Relaxed crystal structures

PdSn4 (Ccce), relaxed in r2SCAN+rVV10:
{"group": "Ccce", "origin": 2, "cell": {"a": 6.447, "b": 11.495, "c": 6.404}, "sites": [["Pd", "4a", 0, 0.25, 0.25], ["Sn", "16i", 0.1701, 0.1238, 0.581]]}

PdSn4 (Ccce), relaxed in optB86b-vdW:
{"group": "Ccce", "origin": 2, "cell": {"a": 6.484, "b": 11.563, "c": 6.456}, "sites": [["Pd", "4a", 0, 0.25, 0.25], ["Sn", "16i", 0.1684, 0.124, 0.5806]]}

K2Pd2Sn (P-3m1), relaxed in r2SCAN+rVV10:
{"group": "P-3m1", "cell": {"a": 4.578, "c": 9.939}, "sites": [["K", "2d", "1/3", "2/3", 0.2755], ["Pd", "2d", "1/3", "2/3", 0.9561], ["Sn", "1a", 0, 0, 0]]}

K2Pd2Sn (Immm), relaxed in r2SCAN+rVV10:
{"group": "Immm", "cell": {"a": 10.875, "b": 5.686, "c": 4.337}, "sites": [["K", "4f", 0.2073, 0.5, 0], ["Pd", "4h", 0, 0.2586, 0.5], ["Sn", "2a", 0, 0, 0]]}

Sr2Ir2Sn (C2/c), relaxed in r2SCAN+rVV10:
{"group": "C2/c", "cell": {"a": 10.197, "b": 6.091, "c": 8.05, "beta": 102.46}, "sites": [["Sr", "8f", 0.1456, 0.1382, 0.142], ["Ir", "8f", 0.1443, 0.3457, 0.5086], ["Sn", "4e", 0, 0.5953, 0.25]]}

Sr2Ir2Sn (Immm), relaxed in r2SCAN+rVV10:
{"group": "Immm", "cell": {"a": 4.253, "b": 5.892, "c": 9.672}, "sites": [["Sr", "4i", 0, 0, 0.295], ["Ir", "4g", 0, 0.2888, 0], ["Sn", "2b", 0, 0.5, 0.5]]}

PtSn4 (Ccce), relaxed in r2SCAN+rVV10:
{"group": "Ccce", "origin": 2, "cell": {"a": 6.432, "b": 11.439, "c": 6.399}, "sites": [["Pt", "4a", 0, 0.25, 0.25], ["Sn", "16i", 0.1672, 0.1235, 0.5848]]}
